Relaxed structures: P-4m2 Ga2AsP(001) [zincblende (100)] on Fd-3m La2Sn2O7(100)

4 cells of Ga2AsP(001) on 1 of La2Sn2O7(100), with [100] along [011]; the film is strained by −3.3% and −3.3% in the plane and +3.0% along its normal. The learned potential PET-MAD placed the film on the substrate, for up to three pairs of terminations. DFT then relaxed up to 6 Å on each side of the interface, with the rest of the substrate held and the rest of the film rigid, and the same atoms of each slab alone.

The interface (16 As, 32 Ga, 14 La, 49 O, 16 P and 14 Sn atoms), relaxed in r2SCAN+rVV10:
141
Lattice="7.5693 0 0 0 7.5693 0 0 0 53.76" pbc="T T F"
Sn 3.788 1.858 6.76
La 7.564 5.153 6.789
O 3.788 7.557 7.321
O 7.568 7.235 7.551
O 2.194 2.33 7.799
O 5.38 2.328 7.803
O 1.998 5.298 7.844
O 5.567 5.295 7.844
O 0 3.703 8.589
La 1.86 7.494 8.886
La 5.706 7.495 8.892
Sn 1.9 3.805 9.23
Sn 5.671 3.805 9.233
O 3.785 3.799 10.035
O 3.782 7.556 10.355
O 1.6 2.229 10.524
O 5.968 2.231 10.525
O 1.589 5.351 10.555
O 5.979 5.352 10.552
O 7.565 0.002 10.913
Sn -0.001 1.875 11.786
La 3.782 1.855 11.75
Sn 0 5.702 11.808
La 3.783 5.716 11.774
O 0 3.785 12.671
O 1.554 1.554 13.149
O 6.015 1.554 13.149
O 3.785 3.785 13.149
O 1.554 6.015 13.149
O 6.015 6.015 13.149
O 3.785 0 13.627
Sn 1.892 0 14.487
Sn 5.677 0 14.487
La 1.892 3.785 14.487
La 5.677 3.785 14.487
O 0 0 15.347
O 2.23 1.554 15.825
O 5.339 1.554 15.825
O 0 3.785 15.825
O 2.23 6.015 15.825
O 5.339 6.015 15.825
O 3.785 3.785 16.303
La 0 1.892 17.163
Sn 3.785 1.892 17.163
La 0 5.677 17.163
Sn 3.785 5.677 17.163
O 3.785 0 18.023
O 0 0 18.501
O 2.23 2.23 18.501
O 5.339 2.23 18.501
O 2.23 5.339 18.501
O 5.339 5.339 18.501
O 0 3.785 18.98
La 5.659 0.006 19.798
Sn 1.892 3.787 19.807
Sn 5.683 3.781 19.822
La 1.92 7.569 19.769
O 3.784 3.775 20.674
O 1.553 2.218 21.125
O 3.773 7.563 21.145
O 6.013 2.212 21.165
O 1.599 5.334 21.239
O 6.003 5.323 21.227
O 0.016 7.527 21.689
Sn 0.025 1.865 22.446
La 3.696 1.921 22.472
La 3.791 5.64 22.458
Sn 0.032 5.673 22.525
O 7.542 3.773 23.197
O 1.586 1.459 23.72
O 6.046 1.546 23.843
O 3.573 3.767 24.012
O 6.13 5.997 24.009
O 3.858 7.503 23.963
O 1.669 5.919 24.143
Ga 5.589 0.04 24.893
La 5.935 3.686 24.891
Sn 2.114 0.162 25.134
Ga 2.32 4.458 25.28
P 0.032 0.34 26.586
P 4.101 0.685 26.754
P 0.48 4.177 26.762
P 4.071 4.648 26.902
Ga 0.337 2.251 28.037
Ga 4.05 2.648 28.117
Ga 0.312 6.117 28.068
Ga 4.061 6.456 28.281
As 2.176 2.411 29.611
As 5.999 2.458 29.553
As 6.025 6.243 29.629
As 2.131 6.286 29.662
Ga 2.19 0.576 31.134
Ga 5.989 0.585 31.08
Ga 2.184 4.343 31.072
Ga 5.985 4.334 31.082
P 0.302 0.567 32.476
P 4.087 0.567 32.476
P 0.302 4.352 32.476
P 4.087 4.352 32.476
Ga 0.302 2.459 33.857
Ga 4.087 2.459 33.857
Ga 0.302 6.244 33.857
Ga 4.087 6.244 33.857
As 2.194 2.459 35.339
As 5.979 2.459 35.339
As 2.194 6.244 35.339
As 5.979 6.244 35.339
Ga 2.194 0.567 36.821
Ga 5.979 0.567 36.821
Ga 2.194 4.352 36.821
Ga 5.979 4.352 36.821
P 0.302 0.567 38.202
P 4.087 0.567 38.202
P 0.302 4.352 38.202
P 4.087 4.352 38.202
Ga 0.302 2.459 39.584
Ga 4.087 2.459 39.584
Ga 0.302 6.244 39.584
Ga 4.087 6.244 39.584
As 2.194 2.459 41.066
As 5.979 2.459 41.066
As 2.194 6.244 41.066
As 5.979 6.244 41.066
Ga 2.194 0.567 42.547
Ga 5.979 0.567 42.547
Ga 2.194 4.352 42.547
Ga 5.979 4.352 42.547
P 0.311 0.563 43.916
P 4.076 0.566 43.916
P 4.096 4.348 43.916
P 0.291 4.35 43.916
Ga 0.304 2.458 45.323
Ga 4.091 2.457 45.324
Ga 0.306 6.242 45.324
Ga 4.089 6.242 45.323
As 5.982 2.09 46.883
As 2.197 2.824 46.888
As 2.198 5.874 46.883
As 5.982 6.609 46.888
Ga 2.196 0.565 47.034
Ga 5.981 4.35 47.034

The slab of Fd-3m La2Sn2O7(100) alone (14 La, 49 O and 14 Sn atoms), relaxed in r2SCAN+rVV10:
77
Lattice="7.5693 0 0 0 7.5693 0 0 0 32" pbc="T T F"
Sn 3.788 1.858 6.958
La 7.564 5.153 6.987
O 3.788 7.557 7.518
O 7.568 7.235 7.748
O 2.194 2.33 7.997
O 5.38 2.328 8.001
O 1.998 5.298 8.041
O 5.567 5.295 8.042
O 0 3.703 8.786
La 1.86 7.494 9.084
La 5.706 7.495 9.089
Sn 1.9 3.805 9.428
Sn 5.671 3.805 9.431
O 3.785 3.799 10.233
O 3.782 7.556 10.552
O 1.6 2.229 10.722
O 5.968 2.231 10.723
O 1.589 5.351 10.752
O 5.979 5.352 10.75
O 7.565 0.002 11.111
La 3.782 1.855 11.948
Sn -0.001 1.875 11.983
Sn 0 5.702 12.005
La 3.783 5.716 11.972
O 0 3.785 12.869
O 1.554 1.554 13.347
O 6.015 1.554 13.347
O 3.785 3.785 13.347
O 1.554 6.015 13.347
O 6.015 6.015 13.347
O 3.785 0 13.825
Sn 1.892 0 14.685
Sn 5.677 0 14.685
La 1.892 3.785 14.685
La 5.677 3.785 14.685
O 0 0 15.545
O 2.23 1.554 16.023
O 5.339 1.554 16.023
O 0 3.785 16.023
O 2.23 6.015 16.023
O 5.339 6.015 16.023
O 3.785 3.785 16.501
La 0 1.892 17.361
Sn 3.785 1.892 17.361
La 0 5.677 17.361
Sn 3.785 5.677 17.361
O 3.785 0 18.221
O 0 0 18.699
O 2.23 2.23 18.699
O 5.339 2.23 18.699
O 2.23 5.339 18.699
O 5.339 5.339 18.699
O 0 3.785 19.177
La 5.555 0 19.918
Sn 5.682 3.784 20.016
La 1.933 0 20.081
Sn 1.911 3.785 20.058
O 3.825 3.784 20.915
O 6.062 2.099 21.241
O 6.062 5.471 21.241
O 3.807 0 21.386
O 1.551 2.208 21.388
O 1.551 5.361 21.388
O 0.569 0.001 22.486
Sn 7.512 1.94 22.654
Sn 7.512 5.63 22.654
La 3.895 1.936 22.871
La 3.894 5.633 22.87
O 7.488 3.785 23.223
O 5.965 1.748 23.972
O 5.963 5.822 23.97
O 4.118 3.785 24.247
O 3.402 7.568 24.214
Sn 1.493 0 24.494
O 1.121 1.872 24.499
O 1.117 5.698 24.502
La 6.151 3.786 25.077

The strained slab of P-4m2 Ga2AsP(001) [zincblende (100)] alone (16 As, 32 Ga and 16 P atoms), relaxed in r2SCAN+rVV10:
64
Lattice="7.5693 0 0 0 7.5693 0 0 0 33.6" pbc="T T F"
Ga 5.997 0.582 6.479
Ga 2.213 4.367 6.479
P 0.613 0.583 6.674
P 3.812 0.583 6.674
P 0.028 4.367 6.674
P 4.398 4.367 6.673
Ga 0.32 2.475 8.141
Ga 4.105 2.475 8.141
Ga 0.32 6.26 8.141
Ga 4.105 6.26 8.141
As 2.212 2.48 9.64
As 5.997 2.47 9.64
As 2.212 6.255 9.64
As 5.997 6.265 9.64
Ga 2.212 0.583 11.115
Ga 5.997 0.583 11.121
Ga 2.212 4.368 11.121
Ga 5.997 4.368 11.115
P 0.32 0.582 12.499
P 4.105 0.582 12.499
P 0.32 4.367 12.499
P 4.105 4.367 12.499
Ga 0.32 2.475 13.88
Ga 4.105 2.475 13.88
Ga 0.32 6.259 13.88
Ga 4.105 6.259 13.88
As 2.212 2.475 15.362
As 5.997 2.475 15.362
As 2.212 6.259 15.362
As 5.997 6.259 15.362
Ga 2.212 0.582 16.844
Ga 5.997 0.582 16.844
Ga 2.212 4.367 16.844
Ga 5.997 4.367 16.844
P 0.32 0.582 18.225
P 4.105 0.582 18.225
P 0.32 4.367 18.225
P 4.105 4.367 18.225
Ga 0.32 2.475 19.607
Ga 4.105 2.475 19.607
Ga 0.32 6.259 19.607
Ga 4.105 6.259 19.607
As 2.212 2.475 21.088
As 5.997 2.475 21.088
As 2.212 6.259 21.088
As 5.997 6.259 21.088
Ga 2.212 0.582 22.57
Ga 5.997 0.582 22.57
Ga 2.212 4.367 22.57
Ga 5.997 4.367 22.57
P 0.329 0.579 23.939
P 4.094 0.581 23.939
P 0.309 4.365 23.939
P 4.114 4.363 23.939
Ga 0.322 2.473 25.345
Ga 4.109 2.473 25.347
Ga 0.325 6.257 25.347
Ga 4.107 6.258 25.345
As 6 2.105 26.906
As 2.215 2.84 26.91
As 2.216 5.889 26.906
As 6 6.624 26.91
Ga 2.214 0.581 27.056
Ga 5.998 4.365 27.056

The interface (16 As, 32 Ga, 14 La, 49 O, 16 P and 14 Sn atoms), relaxed in r2SCAN+rVV10:
141
Lattice="7.5693 0 0 0 7.5693 0 0 0 53.76" pbc="T T F"
Sn 3.788 1.858 6.722
La 7.564 5.153 6.751
O 3.788 7.557 7.282
O 7.568 7.235 7.512
O 2.194 2.33 7.761
O 5.38 2.328 7.765
O 1.998 5.298 7.805
O 5.567 5.295 7.806
O 0 3.703 8.55
La 1.86 7.494 8.848
La 5.706 7.495 8.853
Sn 1.9 3.805 9.192
Sn 5.671 3.805 9.195
O 3.785 3.799 9.997
O 3.782 7.556 10.316
O 1.6 2.229 10.486
O 5.968 2.231 10.487
O 1.589 5.351 10.517
O 5.979 5.352 10.514
O 7.565 0.002 10.875
Sn -0.001 1.875 11.747
La 3.782 1.855 11.712
La 3.783 5.716 11.736
Sn 0 5.702 11.77
O 0 3.785 12.633
O 1.554 1.554 13.111
O 6.015 1.554 13.111
O 3.785 3.785 13.111
O 1.554 6.015 13.111
O 6.015 6.015 13.111
O 3.785 0 13.589
Sn 1.892 0 14.449
Sn 5.677 0 14.449
La 1.892 3.785 14.449
La 5.677 3.785 14.449
O 0 0 15.309
O 2.23 1.554 15.787
O 5.339 1.554 15.787
O 0 3.785 15.787
O 2.23 6.015 15.787
O 5.339 6.015 15.787
O 3.785 3.785 16.265
La 0 1.892 17.125
Sn 3.785 1.892 17.125
La 0 5.677 17.125
Sn 3.785 5.677 17.125
O 3.785 0 17.985
O 0 0 18.463
O 2.23 2.23 18.463
O 5.339 2.23 18.463
O 2.23 5.339 18.463
O 5.339 5.339 18.463
O 0 3.785 18.941
La 1.92 7.564 19.732
La 5.658 0.004 19.762
Sn 1.892 3.786 19.766
Sn 5.681 3.781 19.783
O 3.782 3.772 20.642
O 1.553 2.216 21.079
O 6.011 2.208 21.118
O 3.772 7.564 21.121
O 1.599 5.321 21.206
O 6.002 5.318 21.191
O 0.014 7.517 21.637
Sn 0.022 1.856 22.391
La 3.684 1.924 22.438
La 3.792 5.634 22.424
Sn 0.032 5.664 22.492
O 7.524 3.758 23.17
O 1.584 1.45 23.658
O 6.038 1.508 23.768
O 3.588 3.778 24.015
O 6.124 5.974 23.968
O 3.843 7.493 23.953
O 1.652 5.938 24.081
Ga 5.572 0.01 24.817
La 5.94 3.62 24.871
Sn 2.095 0.185 25.11
Ga 2.333 4.521 25.258
As 7.544 0.515 26.629
As 4.149 0.823 26.768
As 0.413 4.382 26.815
As 4.166 4.796 26.922
Ga 0.352 2.451 28.201
Ga 0.33 6.331 28.25
Ga 4.098 2.783 28.256
Ga 4.09 6.601 28.417
P 2.214 2.572 29.645
P 6.021 2.607 29.619
P 2.172 6.442 29.705
P 6.032 6.4 29.692
Ga 6.011 0.738 31.041
Ga 2.208 4.496 31.021
Ga 6.009 4.488 31.037
Ga 2.214 0.738 31.076
As 0.326 0.725 32.525
As 4.111 0.725 32.525
As 0.326 4.509 32.525
As 4.111 4.509 32.525
Ga 0.326 2.617 34.007
Ga 4.111 2.617 34.007
Ga 0.326 6.402 34.007
Ga 4.111 6.402 34.007
P 2.218 2.617 35.388
P 6.003 2.617 35.388
P 2.218 6.402 35.388
P 6.003 6.402 35.388
Ga 2.218 0.725 36.77
Ga 6.003 0.725 36.77
Ga 2.218 4.509 36.77
Ga 6.003 4.509 36.77
As 0.326 0.725 38.251
As 4.111 0.725 38.251
As 0.326 4.509 38.251
As 4.111 4.509 38.251
Ga 0.326 2.617 39.733
Ga 4.111 2.617 39.733
Ga 0.326 6.402 39.733
Ga 4.111 6.402 39.733
P 2.218 2.617 41.114
P 6.003 2.617 41.114
P 2.218 6.402 41.114
P 6.003 6.402 41.114
Ga 2.218 0.725 42.496
Ga 6.003 0.725 42.496
Ga 2.218 4.509 42.496
Ga 6.003 4.509 42.496
As 0.329 0.723 43.964
As 4.108 0.724 43.965
As 0.323 4.509 43.965
As 4.114 4.508 43.964
Ga 0.326 2.616 45.466
Ga 4.112 2.616 45.468
Ga 0.328 6.401 45.468
Ga 4.11 6.401 45.466
P 6.004 2.335 46.929
P 2.219 2.892 46.929
P 2.22 6.119 46.929
P 6.004 6.677 46.929
Ga 2.214 0.722 47.067
Ga 5.999 4.506 47.067

The strained slab of P-4m2 Ga2AsP(001) [zincblende (100)] alone (16 As, 32 Ga and 16 P atoms), relaxed in r2SCAN+rVV10:
64
Lattice="7.5693 0 0 0 7.5693 0 0 0 33.6" pbc="T T F"
Ga 6.012 0.726 6.502
Ga 2.227 4.511 6.501
As 0.736 0.726 6.678
As 3.719 0.726 6.678
As 4.52 4.511 6.678
As 7.503 4.511 6.678
Ga 0.335 2.619 8.253
Ga 4.119 2.619 8.253
Ga 0.335 6.403 8.253
Ga 4.119 6.403 8.253
P 2.227 2.635 9.653
P 6.012 2.602 9.653
P 2.227 6.386 9.653
P 6.012 6.42 9.653
Ga 2.227 0.726 11.021
Ga 6.012 0.726 11.043
Ga 2.227 4.511 11.043
Ga 6.012 4.511 11.021
As 0.335 0.726 12.512
As 4.12 0.726 12.512
As 0.335 4.51 12.512
As 4.12 4.51 12.512
Ga 0.335 2.618 13.994
Ga 4.12 2.618 13.994
Ga 0.335 6.402 13.994
Ga 4.12 6.402 13.994
P 2.227 2.618 15.375
P 6.012 2.618 15.375
P 2.227 6.402 15.375
P 6.012 6.402 15.375
Ga 2.227 0.726 16.757
Ga 6.012 0.726 16.757
Ga 2.227 4.51 16.757
Ga 6.012 4.51 16.757
As 0.335 0.726 18.239
As 4.12 0.726 18.239
As 0.335 4.51 18.239
As 4.12 4.51 18.239
Ga 0.335 2.618 19.72
Ga 4.12 2.618 19.72
Ga 0.335 6.402 19.72
Ga 4.12 6.402 19.72
P 2.227 2.618 21.102
P 6.012 2.618 21.102
P 2.227 6.402 21.102
P 6.012 6.402 21.102
Ga 2.227 0.726 22.483
Ga 6.012 0.726 22.483
Ga 2.227 4.51 22.483
Ga 6.012 4.51 22.483
As 0.338 0.724 23.952
As 4.117 0.725 23.952
As 0.332 4.51 23.952
As 4.122 4.508 23.952
Ga 0.334 2.617 25.454
Ga 4.121 2.617 25.456
Ga 0.336 6.402 25.456
Ga 4.119 6.402 25.454
P 6.013 2.336 26.916
P 2.228 2.893 26.916
P 2.228 6.12 26.916
P 6.012 6.678 26.916
Ga 2.223 0.723 27.054
Ga 6.008 4.507 27.054

The interface (16 As, 32 Ga, 14 La, 49 O, 16 P and 14 Sn atoms), relaxed in r2SCAN+rVV10:
141
Lattice="7.5693 0 0 0 7.5693 0 0 0 57.6" pbc="T T F"
O 2.099 5.888 7.204
O 5.457 5.877 7.195
La 7.564 5.438 8.042
Sn 3.781 5.92 8.213
O 3.782 0.034 9.395
O 7.566 7.157 9.548
O 2.341 5.162 9.684
O 5.231 5.166 9.684
O 0 3.719 10.136
La 1.871 7.433 10.768
La 5.694 7.432 10.769
Sn 1.823 3.87 11.075
Sn 5.745 3.87 11.073
O 3.784 3.662 11.803
O 1.549 2.185 12.164
O 6.021 2.187 12.164
O 3.783 7.54 12.274
O 1.559 5.381 12.359
O 6.011 5.38 12.357
O 7.566 0.009 12.79
Sn 0 1.873 13.597
La 3.784 1.853 13.572
La 3.785 5.713 13.631
Sn 0 5.726 13.664
O 0 3.785 14.473
O 1.554 1.554 14.951
O 6.015 1.554 14.951
O 3.785 3.785 14.951
O 1.554 6.015 14.951
O 6.015 6.015 14.951
O 3.785 0 15.429
Sn 1.892 0 16.289
Sn 5.677 0 16.289
La 1.892 3.785 16.289
La 5.677 3.785 16.289
O 0 0 17.149
O 2.23 1.554 17.627
O 5.339 1.554 17.627
O 0 3.785 17.627
O 2.23 6.015 17.627
O 5.339 6.015 17.627
O 3.785 3.785 18.105
La 0 1.892 18.965
Sn 3.785 1.892 18.965
La 0 5.677 18.965
Sn 3.785 5.677 18.965
O 3.785 0 19.825
O 0 0 20.303
O 2.23 2.23 20.303
O 5.339 2.23 20.303
O 2.23 5.339 20.303
O 5.339 5.339 20.303
O 0 3.785 20.782
Sn 5.636 3.788 21.599
La 5.636 7.567 21.618
Sn 1.916 3.781 21.65
La 1.932 7.566 21.672
O 3.782 3.785 22.467
O 5.982 2.225 22.894
O 5.972 5.332 22.958
O 3.811 7.547 22.982
O 1.591 2.221 23.057
O 1.623 5.331 23.089
O 0.097 7.554 23.445
Sn 7.483 1.932 24.184
Sn 7.516 5.611 24.204
La 3.884 1.919 24.44
La 3.878 5.644 24.487
O 0.077 3.76 25.095
O 6.114 1.446 25.54
O 4.239 3.775 25.664
O 6.342 6.072 25.742
O 3.804 0.011 25.85
Sn 5.49 7.533 26.962
La 6.034 3.776 27.136
O 5.07 5.815 27.931
O 5.988 1.518 28.093
Ga 3.946 5.674 29.442
Ga 7.212 1.521 29.544
P 3.739 3.461 29.896
P 7.523 3.73 29.962
P 3.65 0.214 30.089
P 7.53 6.966 30.084
Ga 1.874 3.6 31.361
Ga 5.589 3.61 31.386
Ga 5.578 7.371 31.449
Ga 1.814 7.375 31.493
As 1.794 1.739 32.924
As 5.611 1.723 32.923
As 1.856 5.454 32.932
As 5.605 5.474 32.938
Ga 3.701 1.709 34.386
Ga 7.492 1.718 34.409
Ga 3.723 5.481 34.417
Ga 7.518 5.485 34.391
P 3.717 3.598 35.788
P 7.501 3.598 35.788
P 3.717 7.383 35.788
P 7.501 7.383 35.788
Ga 1.824 3.598 37.17
Ga 5.609 3.598 37.17
Ga 1.824 7.383 37.17
Ga 5.609 7.383 37.17
As 1.824 1.706 38.652
As 5.609 1.706 38.652
As 1.824 5.491 38.652
As 5.609 5.491 38.652
Ga 3.717 1.706 40.133
Ga 7.501 1.706 40.133
Ga 3.717 5.491 40.133
Ga 7.501 5.491 40.133
P 3.717 3.598 41.515
P 7.501 3.598 41.515
P 3.717 7.383 41.515
P 7.501 7.383 41.515
Ga 1.824 3.598 42.896
Ga 5.609 3.598 42.896
Ga 1.824 7.383 42.896
Ga 5.609 7.383 42.896
As 1.824 1.706 44.378
As 5.609 1.706 44.378
As 1.824 5.491 44.378
As 5.609 5.491 44.378
Ga 3.717 1.706 45.86
Ga 7.501 1.706 45.86
Ga 3.717 5.491 45.86
Ga 7.501 5.491 45.86
P 3.715 3.587 47.229
P 7.498 3.608 47.229
P 3.713 7.392 47.229
P 7.5 7.372 47.229
Ga 1.823 3.601 48.635
Ga 5.607 3.603 48.637
Ga 1.822 7.388 48.637
Ga 5.607 7.385 48.635
As 1.454 1.71 50.195
As 5.974 1.709 50.2
As 2.189 5.494 50.2
As 5.239 5.494 50.195
Ga 3.715 1.708 50.346
Ga 7.499 5.492 50.346
